Relaxed structures from a DFT study of As on Al's site at the I1 stacking fault on (0001) in AlN (P63mc)

They can include metastable forms and reference structures, such as a clean host or a free molecule. Learned potentials proposed many of the starting structures, and made any amorphous part.

A guest at one site (Al131AsN132), relaxed in r2SCAN:
264
Lattice="9.3213 -5.3817 0 0 10.7633 0 -1.5536 0.8969 27.4203" pbc="T T T"
As 9.307 -5.374 -0.001
Al 3.171 -0.019 0.002
Al 1.602 8.027 0.002
N 4.676 -2.699 1.88
N 7.779 -2.703 1.869
N 3.141 -0.01 1.897
N 6.231 0.005 1.894
N 1.565 2.673 1.888
N 4.675 2.69 1.886
N 7.789 2.691 1.888
N 0.008 5.37 1.886
N 3.111 5.365 1.894
N 6.231 5.379 1.869
N 1.579 8.049 1.897
N 0.076 -0.043 2.011
Al 7.773 -4.487 2.48
Al 3.13 -1.807 2.487
Al 6.227 -1.799 2.47
Al 1.617 0.897 2.523
Al 4.686 0.899 2.489
Al 7.782 0.891 2.484
Al 0.006 3.574 2.474
Al 3.12 3.579 2.484
Al 6.23 3.59 2.474
Al 1.565 6.256 2.489
Al 4.672 6.271 2.47
Al 0.032 8.915 2.523
N 7.785 -4.494 4.375
N 3.123 -1.803 4.385
N 6.23 -1.802 4.372
N 1.584 0.895 4.406
N 4.679 0.892 4.385
N 7.783 0.89 4.381
N 0.014 3.578 4.375
N 3.122 3.579 4.381
N 6.231 3.581 4.375
N 1.567 6.266 4.385
N 4.676 6.27 4.372
N 0.017 8.945 4.406
Al 4.679 -2.701 4.969
Al 7.782 -2.699 4.969
Al 0.02 -0.011 4.968
Al 3.132 -0.01 4.986
Al 6.231 -0.009 4.971
Al 1.569 2.69 4.982
Al 4.677 2.686 4.973
Al 7.777 2.679 4.982
Al 0.013 5.371 4.973
Al 3.124 5.373 4.971
Al 6.228 5.374 4.969
Al 1.575 8.057 4.986
N 4.675 -2.699 6.867
N 7.78 -2.698 6.866
N 0.013 -0.007 6.867
N 3.123 -0.009 6.878
N 6.228 -0.008 6.868
N 1.566 2.687 6.875
N 4.673 2.685 6.87
N 7.777 2.683 6.875
N 0.012 5.374 6.87
N 3.121 5.375 6.868
N 6.227 5.375 6.866
N 1.57 8.063 6.878
Al 7.781 -4.492 7.459
Al 3.123 -1.802 7.466
Al 6.227 -1.801 7.461
Al 1.566 0.89 7.461
Al 4.676 0.891 7.464
Al 7.779 0.889 7.464
Al 0.01 3.581 7.464
Al 3.12 3.582 7.464
Al 6.225 3.583 7.464
Al 1.566 6.269 7.464
Al 4.674 6.272 7.461
Al 0.012 8.963 7.461
N 7.777 -4.49 9.356
N 3.118 -1.8 9.361
N 6.223 -1.799 9.357
N 1.563 0.892 9.357
N 4.671 0.893 9.359
N 7.777 0.891 9.359
N 0.008 3.583 9.359
N 3.117 3.583 9.359
N 6.223 3.584 9.359
N 1.563 6.272 9.359
N 4.67 6.274 9.357
N 0.009 8.965 9.357
Al 0.009 -0.005 9.949
Al 3.116 -0.004 9.95
Al 1.562 2.686 9.95
Al 7.777 2.686 9.95
Al 1.562 8.067 9.95
Al 4.67 -2.696 9.951
Al 7.776 -2.696 9.95
Al 6.223 -0.005 9.951
Al 4.67 2.687 9.951
Al 0.009 5.377 9.951
Al 3.117 5.377 9.951
Al 6.223 5.378 9.95
N 4.667 -2.694 11.847
N 7.773 -2.694 11.846
N 0.005 -0.003 11.845
N 3.113 -0.003 11.846
N 6.22 -0.003 11.847
N 1.559 2.688 11.846
N 4.666 2.688 11.847
N 7.773 2.688 11.846
N 0.006 5.379 11.847
N 3.113 5.379 11.847
N 6.22 5.379 11.846
N 1.559 8.07 11.846
Al 7.773 -4.487 12.439
Al 3.112 -1.796 12.438
Al 6.22 -1.797 12.44
Al 1.558 0.894 12.438
Al 4.666 0.894 12.438
Al 7.773 0.894 12.439
Al 0.005 3.585 12.438
Al 3.112 3.585 12.439
Al 6.22 3.585 12.438
Al 1.559 6.276 12.438
Al 4.666 6.276 12.44
Al 0.005 8.967 12.438
N 7.769 -4.485 14.347
N 3.108 -1.794 14.347
N 6.216 -1.795 14.348
N 1.555 0.897 14.346
N 4.662 0.897 14.347
N 7.769 0.896 14.347
N 0.001 3.587 14.347
N 3.109 3.587 14.347
N 6.216 3.588 14.347
N 1.555 6.278 14.347
N 4.663 6.278 14.348
N 0.001 8.969 14.346
Al 6.216 -3.588 14.952
Al 1.554 -0.897 14.951
Al 4.662 -0.897 14.951
Al 7.769 -0.897 14.952
Al 0.001 1.793 14.951
Al 3.107 1.793 14.951
Al 6.215 1.794 14.95
Al 1.554 4.484 14.95
Al 4.662 4.484 14.952
Al 7.769 4.485 14.951
Al 0.001 7.176 14.951
Al 3.108 7.175 14.951
N 6.213 -3.586 16.848
N 1.55 -0.894 16.846
N 4.659 -0.895 16.846
N 7.766 -0.895 16.847
N -0.002 1.795 16.847
N 3.104 1.795 16.845
N 6.212 1.796 16.845
N 1.551 4.486 16.845
N 4.659 4.486 16.847
N 7.766 4.487 16.847
N -0.002 7.179 16.845
N 3.105 7.177 16.846
Al 7.766 -4.483 17.44
Al 3.103 -1.791 17.434
Al 6.212 -1.792 17.438
Al 1.55 0.899 17.44
Al 4.658 0.9 17.436
Al 7.765 0.9 17.436
Al -0.002 3.588 17.438
Al 3.103 3.589 17.436
Al 6.214 3.59 17.438
Al 1.55 6.28 17.436
Al 4.658 6.28 17.438
Al -0.003 8.972 17.44
N 7.763 -4.481 19.337
N 3.099 -1.789 19.327
N 6.209 -1.789 19.334
N 1.546 0.901 19.338
N 4.655 0.904 19.331
N 7.762 0.903 19.331
N -0.004 3.588 19.334
N 3.1 3.59 19.331
N 6.212 3.591 19.334
N 1.545 6.281 19.331
N 4.654 6.282 19.334
N -0.007 8.974 19.338
Al 6.208 -3.584 19.925
Al 1.548 -0.894 19.928
Al 4.65 -0.89 19.918
Al 7.766 -0.89 19.919
Al -0.007 1.797 19.933
Al 3.101 1.798 19.927
Al 6.209 1.798 19.927
Al 1.548 4.488 19.927
Al 4.654 4.484 19.919
Al 7.762 4.49 19.933
Al -0.007 7.18 19.927
Al 3.096 7.182 19.918
N 6.202 -3.58 21.822
N 1.547 -0.893 21.825
N 4.644 -0.885 21.808
N 7.769 -0.885 21.81
N -0.012 1.797 21.836
N 3.096 1.799 21.824
N 6.207 1.799 21.824
N 1.546 4.489 21.824
N 4.652 4.478 21.81
N 7.759 4.495 21.836
N -0.01 7.183 21.824
N 3.089 7.185 21.808
Al 7.749 -4.474 22.431
Al 3.102 -1.791 22.417
Al 6.205 -1.77 22.387
Al 1.548 0.899 22.417
Al 4.651 0.903 22.416
Al 7.76 0.903 22.417
Al -0.009 3.596 22.416
Al 3.098 3.592 22.417
Al 6.203 3.592 22.416
Al 1.544 6.285 22.416
Al 4.636 6.276 22.387
Al -0.004 8.974 22.417
N 7.733 -4.464 24.35
N 3.103 -1.791 24.318
N 6.206 -1.741 24.257
N 1.547 0.897 24.317
N 4.649 0.911 24.311
N 7.759 0.906 24.317
N -0.01 3.59 24.32
N 3.095 3.592 24.317
N 6.208 3.596 24.32
N 1.536 6.282 24.311
N 4.611 6.26 24.257
N -0.003 8.975 24.317
Al 6.118 -3.532 24.852
Al 1.553 -0.896 24.912
Al 4.654 -0.886 24.916
Al 7.751 -0.894 24.899
Al -0.005 1.796 24.889
Al 3.101 1.802 24.91
Al 6.204 1.799 24.907
Al 1.544 4.492 24.907
Al 4.65 4.498 24.899
Al 7.764 4.488 24.889
Al -0.01 7.177 24.91
Al 3.095 7.176 24.916
N 5.772 -3.332 26.609
N 1.556 -0.898 26.816
N 7.753 -0.908 26.808
N 4.608 -0.799 26.814
N 0.097 1.788 26.811
N 3.114 1.825 26.812
N 6.213 1.809 26.811
N 1.541 4.479 26.811
N 4.663 4.504 26.808
N -0.023 7.154 26.812
N 2.996 7.173 26.814
N -1.5 9.785 26.811
Al 3.116 -1.798 27.389
Al 6.138 -1.741 27.373
Al 4.654 0.944 27.413
Al 7.752 0.891 27.402
Al -0.005 3.598 27.411
Al 3.105 3.605 27.402
Al 6.203 3.588 27.411
Al 1.51 6.261 27.413
Al 4.578 6.319 27.373

A guest at one site (Al131AsN132), relaxed in r2SCAN:
264
Lattice="9.3213 -5.3817 0 0 10.7633 0 -1.5536 0.8969 27.4203" pbc="T T T"
N 4.66 -2.689 1.873
N 7.767 -2.689 1.874
N 0 0.001 1.876
N 3.106 0.001 1.875
N 6.213 0.001 1.873
N 1.553 2.691 1.876
N 4.66 2.691 1.874
N 7.768 2.692 1.872
N -0.001 5.383 1.873
N 3.107 5.382 1.872
N 6.213 5.383 1.873
N 1.553 8.074 1.874
Al 7.766 -4.483 2.456
Al 3.107 -1.794 2.457
Al 6.213 -1.792 2.456
Al 1.553 0.898 2.459
Al 4.661 0.898 2.457
Al 7.767 0.898 2.455
Al -0.001 3.59 2.456
Al 3.107 3.59 2.457
Al 6.214 3.589 2.455
Al 1.553 6.279 2.455
Al 4.66 6.28 2.455
Al -0.001 8.97 2.457
N 7.765 -4.484 4.357
N 3.107 -1.795 4.357
N 6.213 -1.792 4.355
N 1.553 0.898 4.362
N 4.662 0.898 4.357
N 7.767 0.898 4.355
N -0.002 3.59 4.357
N 3.108 3.59 4.357
N 6.215 3.589 4.355
N 1.553 6.278 4.355
N 4.66 6.28 4.355
N -0.001 8.969 4.357
Al 4.662 -2.692 4.941
Al 7.765 -2.689 4.937
Al 3.11 -0.001 4.937
Al 6.216 0 4.941
Al 1.553 2.696 4.937
Al 4.662 2.693 4.938
Al 7.765 2.69 4.941
Al -0.001 5.385 4.941
Al 3.107 5.385 4.941
Al 6.211 5.382 4.941
Al 1.553 8.071 4.938
Al -0.004 10.762 4.937
N 4.663 -2.693 6.842
N 7.763 -2.688 6.836
N 3.113 -0.002 6.838
N 6.218 0 6.842
N 1.553 2.699 6.838
N 4.664 2.694 6.836
N 7.764 2.689 6.841
N -0.001 5.387 6.841
N 3.107 5.387 6.841
N 6.21 5.381 6.841
N 1.553 8.069 6.836
N -0.006 10.761 6.838
Al 7.759 -4.48 7.417
Al 6.212 -1.792 7.432
Al 1.553 0.898 7.393
Al 4.668 0.902 7.417
Al 7.767 0.898 7.435
Al -0.008 3.594 7.417
Al 3.114 3.594 7.417
Al 6.215 3.59 7.432
Al 1.553 6.278 7.432
Al 4.66 6.28 7.435
Al -0.001 8.962 7.417
Al 3.107 8.961 7.417
N 7.76 -4.477 9.316
N 6.21 -1.791 9.335
N 1.553 0.898 9.287
N 4.667 0.904 9.316
N 7.767 0.898 9.339
N -0.01 3.592 9.316
N 3.116 3.592 9.316
N 6.217 3.591 9.335
N 1.553 6.275 9.335
N 4.66 6.28 9.339
N 0.001 8.961 9.316
N 3.105 8.961 9.316
Al 3.109 -0.001 9.841
Al 1.553 2.695 9.841
Al -0.003 10.763 9.841
Al 4.658 -2.689 9.927
Al 7.764 -2.688 9.92
Al 6.212 0.002 9.927
Al 4.664 2.694 9.92
Al 7.77 2.693 9.927
Al -0.001 5.38 9.927
Al 3.107 5.38 9.927
Al 6.216 5.384 9.927
Al 1.553 8.069 9.92
N -0.001 0.001 11.739
N 3.107 0.001 11.739
N 1.553 2.692 11.739
N 4.652 -2.683 11.83
N 7.765 -2.689 11.825
N 6.204 0.004 11.83
N 4.662 2.693 11.825
N 7.775 2.699 11.83
N 0.002 5.372 11.83
N 3.105 5.372 11.83
N 6.224 5.386 11.83
N 1.553 8.071 11.825
Al 7.759 -4.467 12.44
Al 6.208 -1.789 12.438
Al 4.669 0.914 12.44
Al 7.767 0.898 12.432
Al -0.019 3.588 12.44
Al 3.125 3.588 12.44
Al 6.22 3.592 12.438
Al 1.553 6.273 12.438
Al 4.66 6.28 12.432
Al 0.009 8.955 12.44
Al 3.097 8.955 12.44
As 1.554 0.898 12.466
N 7.784 -4.479 14.34
N 3.094 -1.78 14.34
N 6.209 -1.79 14.344
N 4.643 0.902 14.34
N 7.767 0.898 14.334
N 0.004 3.572 14.34
N 3.101 3.572 14.34
N 6.217 3.591 14.344
N 1.553 6.275 14.344
N 4.66 6.28 14.334
N 0.011 8.983 14.34
Al 6.214 -3.588 14.962
Al 4.651 -0.89 14.971
Al 7.768 -0.895 14.962
Al 6.213 1.794 14.961
Al 1.553 4.475 14.971
Al 4.659 4.486 14.961
Al 7.776 4.491 14.971
Al -0.002 7.177 14.962
Al 3.107 7.178 14.961
Al -0.026 1.809 15.085
Al 3.131 1.809 15.085
Al 1.553 9.839 15.085
N 1.553 0.898 15.154
N 4.657 -0.894 16.865
N 7.757 -0.881 16.853
N 6.23 1.796 16.853
N 1.553 4.483 16.865
N 4.669 4.5 16.853
N 7.769 4.487 16.865
N -0.009 7.161 16.853
N 3.114 7.161 16.853
N 6.196 7.178 16.853
N -0.11 1.858 16.969
N 3.215 1.858 16.969
N 1.553 9.742 16.969
Al 1.553 0.898 17.228
Al 6.215 -1.794 17.456
Al 4.692 0.899 17.498
Al 7.767 0.898 17.459
Al -0.018 3.617 17.498
Al 3.123 3.617 17.498
Al 6.211 3.588 17.456
Al 1.553 6.282 17.456
Al 4.66 6.28 17.459
Al 7.734 6.28 17.498
Al -0.017 8.942 17.498
Al 3.122 8.942 17.498
N 1.553 0.898 19.284
N 3.127 -1.805 19.383
N 6.22 -1.796 19.354
N 4.681 0.886 19.383
N 7.767 0.898 19.358
N -0.001 3.613 19.383
N 3.106 3.613 19.383
N 6.207 3.585 19.354
N 1.553 6.287 19.354
N 4.66 6.28 19.358
N 7.746 6.268 19.383
N -0.022 8.958 19.383
Al 1.553 -0.878 19.9
Al 0.015 1.786 19.9
Al 3.091 1.786 19.9
Al 6.209 -3.585 19.959
Al 4.67 -0.901 19.962
Al 7.764 -0.893 19.959
Al 6.218 1.796 19.959
Al 1.553 4.497 19.962
Al 4.663 4.489 19.959
Al 7.757 4.48 19.962
Al -0.002 7.172 19.959
Al 3.107 7.172 19.959
N 1.553 -0.894 21.822
N 0.001 1.794 21.822
N 3.105 1.794 21.822
N 6.209 -3.583 21.853
N 4.664 -0.898 21.855
N 7.762 -0.894 21.853
N 6.218 1.798 21.854
N 1.553 4.49 21.855
N 4.665 4.488 21.853
N 7.763 4.484 21.855
N 0 7.171 21.853
N 3.106 7.171 21.854
Al 7.772 -4.48 22.421
Al 3.101 -1.79 22.421
Al 6.213 -1.792 22.442
Al 1.553 0.898 22.409
Al 4.655 0.901 22.421
Al 7.767 0.898 22.44
Al -0.001 3.583 22.421
Al 3.107 3.583 22.421
Al 6.214 3.589 22.442
Al 1.553 6.279 22.442
Al 4.66 6.28 22.44
Al 0.005 8.973 22.421
N 7.769 -4.482 24.324
N 3.104 -1.792 24.324
N 6.214 -1.793 24.337
N 1.553 0.898 24.317
N 4.658 0.9 24.324
N 7.767 0.898 24.336
N -0.001 3.587 24.324
N 3.107 3.587 24.324
N 6.213 3.589 24.337
N 1.553 6.28 24.337
N 4.66 6.28 24.336
N 0.001 8.971 24.324
Al 6.216 -3.588 24.914
Al 1.553 -0.893 24.907
Al 4.657 -0.894 24.909
Al 7.769 -0.897 24.914
Al 0.001 1.794 24.908
Al 3.104 1.794 24.907
Al 6.211 1.794 24.914
Al 1.553 4.483 24.909
Al 4.658 4.484 24.914
Al 7.77 4.487 24.909
Al -0.001 7.179 24.914
Al 3.106 7.179 24.914
N 6.215 -3.588 26.813
N 1.553 -0.895 26.809
N 4.659 -0.895 26.81
N 7.768 -0.897 26.813
N 0 1.794 26.81
N 3.105 1.794 26.809
N 6.213 1.794 26.813
N 1.553 4.485 26.811
N 4.659 4.485 26.813
N 7.768 4.487 26.811
N -0.001 7.178 26.813
N 3.107 7.178 26.813
Al 3.106 -1.792 27.393
Al 6.213 -1.793 27.393
Al -1.553 0.898 27.395
Al 1.553 0.898 27.394
Al 4.659 0.898 27.393
Al 7.767 0.898 27.394
Al 0 3.588 27.395
Al 3.106 3.588 27.394
Al 6.214 3.589 27.393
Al 1.553 6.279 27.393
Al 4.66 6.28 27.394
Al 0 8.972 27.394

A guest at one site (Al131AsN132), relaxed in r2SCAN:
264
Lattice="9.3213 -5.3817 0 0 10.7633 0 -1.5536 0.8969 27.4203" pbc="T T T"
N 4.663 -2.692 1.88
N 7.77 -2.693 1.88
N 0.003 -0.002 1.881
N 3.11 -0.002 1.881
N 6.217 -0.002 1.88
N 1.556 2.689 1.881
N 4.663 2.689 1.881
N 7.77 2.689 1.88
N 0.003 5.38 1.88
N 3.11 5.38 1.88
N 6.217 5.38 1.88
N 1.556 8.071 1.881
Al 7.77 -4.486 2.475
Al 3.11 -1.796 2.475
Al 6.217 -1.796 2.475
Al 1.556 0.895 2.476
Al 4.663 0.895 2.475
Al 7.771 0.895 2.474
Al 0.002 3.586 2.475
Al 3.11 3.586 2.475
Al 6.217 3.586 2.475
Al 1.556 6.277 2.475
Al 4.663 6.277 2.474
Al 0.002 8.968 2.475
N 7.771 -4.486 4.373
N 3.11 -1.795 4.373
N 6.217 -1.796 4.373
N 1.556 0.895 4.373
N 4.663 0.895 4.373
N 7.771 0.895 4.373
N 0.003 3.586 4.373
N 3.109 3.586 4.373
N 6.217 3.586 4.373
N 1.556 6.277 4.373
N 4.663 6.277 4.373
N 0.003 8.968 4.373
Al 4.664 -2.692 4.966
Al 7.771 -2.693 4.968
Al 0.003 -0.001 4.968
Al 3.109 -0.001 4.968
Al 6.217 -0.002 4.966
Al 1.556 2.689 4.968
Al 4.663 2.689 4.966
Al 7.771 2.689 4.966
Al 0.003 5.379 4.968
Al 3.11 5.38 4.966
Al 6.217 5.38 4.968
Al 1.556 8.071 4.966
N 4.664 -2.692 6.864
N 7.771 -2.693 6.867
N 0.003 0 6.867
N 3.108 -0.001 6.866
N 6.217 -0.002 6.864
N 1.555 2.689 6.867
N 4.663 2.689 6.864
N 7.771 2.69 6.864
N 0.003 5.378 6.866
N 3.11 5.379 6.864
N 6.218 5.381 6.866
N 1.556 8.071 6.864
Al 7.771 -4.486 7.464
Al 3.11 -1.796 7.458
Al 6.218 -1.796 7.459
Al 1.555 0.896 7.464
Al 4.664 0.895 7.458
Al 7.77 0.896 7.458
Al 0.003 3.585 7.464
Al 3.108 3.585 7.459
Al 6.217 3.586 7.458
Al 1.556 6.277 7.458
Al 4.663 6.277 7.458
Al 0.003 8.969 7.459
N 7.772 -4.486 9.365
N 3.111 -1.796 9.354
N 6.219 -1.797 9.357
N 1.555 0.896 9.365
N 4.665 0.895 9.354
N 7.77 0.897 9.354
N 0.003 3.585 9.365
N 3.107 3.585 9.357
N 6.216 3.585 9.354
N 1.556 6.278 9.354
N 4.662 6.276 9.355
N 0.003 8.971 9.357
Al 4.665 -2.693 9.948
Al 3.112 -0.003 9.95
Al 6.218 -0.002 9.948
Al 4.662 2.688 9.948
Al 7.77 2.691 9.948
Al 0.003 5.383 9.95
Al 3.108 5.379 9.948
Al 6.215 5.379 9.95
Al 1.556 8.073 9.948
Al 7.77 -2.692 9.963
Al 0.003 -0.002 9.963
Al 1.556 2.689 9.963
N 3.117 -0.006 11.843
N 6.221 -0.003 11.846
N 4.66 2.686 11.846
N 7.77 2.694 11.846
N 0.003 5.388 11.843
N 3.106 5.379 11.846
N 6.21 5.376 11.843
N 1.557 8.075 11.846
N 4.667 8.068 11.846
N 7.765 -2.69 11.868
N 1.561 2.692 11.868
N 0.003 10.756 11.868
Al 3.115 -1.799 12.438
Al 6.213 -1.794 12.446
Al 4.669 0.893 12.438
Al 7.77 0.901 12.438
Al 3.113 3.588 12.446
Al 6.212 3.583 12.438
Al 1.557 6.283 12.438
Al 4.658 6.274 12.438
Al 0.003 8.964 12.446
Al 1.565 0.89 12.459
Al 0.003 3.596 12.46
Al 7.762 6.272 12.459
N 4.701 0.888 14.347
N 7.758 0.932 14.347
N 6.191 3.557 14.347
N 1.568 6.314 14.347
N 4.625 6.269 14.347
N 3.135 8.939 14.347
N 6.216 -1.795 14.361
N 1.764 0.775 14.389
N 3.111 3.587 14.361
N 0.003 3.826 14.389
N 7.563 6.157 14.389
N 0.003 8.967 14.361
As 0.003 1.792 14.614
Al 4.658 -0.895 14.954
Al 7.73 -0.836 14.975
Al 3.184 1.796 14.975
Al 6.217 1.792 14.958
Al 7.736 4.417 14.975
Al 1.597 4.546 14.975
Al 4.669 4.486 14.954
Al 0.003 7.168 14.954
Al 3.11 7.174 14.958
Al 6.142 7.178 14.975
Al 1.59 9.798 14.975
N 0.003 1.792 16.658
N 6.197 -3.579 16.862
N 4.657 -0.895 16.855
N 7.752 -0.887 16.862
N 3.129 1.803 16.862
N 6.217 1.792 16.86
N 1.575 4.495 16.862
N 4.67 4.487 16.855
N 7.77 4.461 16.862
N 0.003 7.166 16.855
N 3.11 7.174 16.86
N 1.557 9.843 16.862
Al 6.207 -1.79 17.45
Al 1.566 0.89 17.372
Al 0.003 3.597 17.372
Al 3.12 3.592 17.45
Al 7.761 6.271 17.372
Al 0.003 8.956 17.45
Al 4.67 0.893 17.455
Al 7.769 0.902 17.455
Al 6.212 3.582 17.455
Al 1.558 6.284 17.455
Al 4.657 6.275 17.455
Al 3.115 8.963 17.455
N 7.783 -4.479 19.287
N 3.111 -1.795 19.348
N 6.214 -1.794 19.343
N 1.543 0.903 19.287
N 4.664 0.894 19.348
N 7.772 0.896 19.348
N 0.003 3.571 19.287
N 3.113 3.588 19.343
N 6.215 3.587 19.348
N 1.555 6.278 19.348
N 4.663 6.275 19.348
N 0.003 8.964 19.343
Al 6.225 -3.591 19.916
Al 1.553 -0.891 19.916
Al 4.664 -0.899 19.939
Al 7.775 -0.905 19.916
Al 0.003 1.792 19.914
Al 3.102 1.791 19.916
Al 6.217 1.792 19.939
Al 1.551 4.477 19.916
Al 4.663 4.483 19.939
Al 7.773 4.49 19.916
Al 0.003 7.175 19.939
Al 3.11 7.174 19.939
N 6.222 -3.592 21.817
N 1.556 -0.892 21.817
N 4.665 -0.899 21.833
N 7.776 -0.902 21.817
N 0.003 1.792 21.812
N 3.104 1.789 21.817
N 6.217 1.792 21.833
N 1.551 4.48 21.817
N 4.662 4.482 21.833
N 7.771 4.489 21.817
N 0.003 7.175 21.833
N 3.11 7.174 21.833
Al 7.772 -4.485 22.418
Al 3.107 -1.793 22.419
Al 6.221 -1.798 22.415
Al 1.554 0.896 22.419
Al 4.66 0.896 22.419
Al 7.771 0.892 22.419
Al 0.003 3.584 22.418
Al 3.106 3.584 22.415
Al 6.219 3.588 22.419
Al 1.555 6.274 22.419
Al 4.666 6.278 22.419
Al 0.003 8.972 22.415
N 7.772 -4.486 24.316
N 3.108 -1.795 24.317
N 6.218 -1.796 24.314
N 1.555 0.896 24.316
N 4.661 0.897 24.317
N 7.77 0.893 24.317
N 0.003 3.584 24.316
N 3.108 3.585 24.314
N 6.219 3.587 24.317
N 1.556 6.275 24.317
N 4.665 6.278 24.317
N 0.003 8.969 24.314
Al 6.218 -3.589 24.911
Al 1.555 -0.898 24.911
Al 4.663 -0.899 24.908
Al 7.771 -0.9 24.911
Al 0.003 1.792 24.913
Al 3.109 1.793 24.911
Al 6.217 1.792 24.909
Al 1.556 4.482 24.911
Al 4.663 4.483 24.908
Al 7.771 4.484 24.911
Al 0.003 7.174 24.908
Al 3.11 7.174 24.909
N 6.217 -3.589 26.809
N 1.556 -0.898 26.809
N 4.664 -0.899 26.807
N 7.771 -0.899 26.809
N 0.003 1.792 26.81
N 3.109 1.792 26.809
N 6.217 1.792 26.808
N 1.556 4.483 26.809
N 4.663 4.483 26.807
N 7.771 4.484 26.809
N 0.003 7.174 26.807
N 3.11 7.174 26.808
Al 3.11 -1.796 27.402
Al 6.217 -1.796 27.403
Al -1.551 0.895 27.404
Al 1.556 0.895 27.404
Al 4.663 0.895 27.402
Al 0.003 3.586 27.404
Al 3.11 3.586 27.403
Al 6.217 3.586 27.402
Al -1.551 6.277 27.402
Al 1.556 6.277 27.402
Al 4.663 6.277 27.402
Al 0.003 8.968 27.403
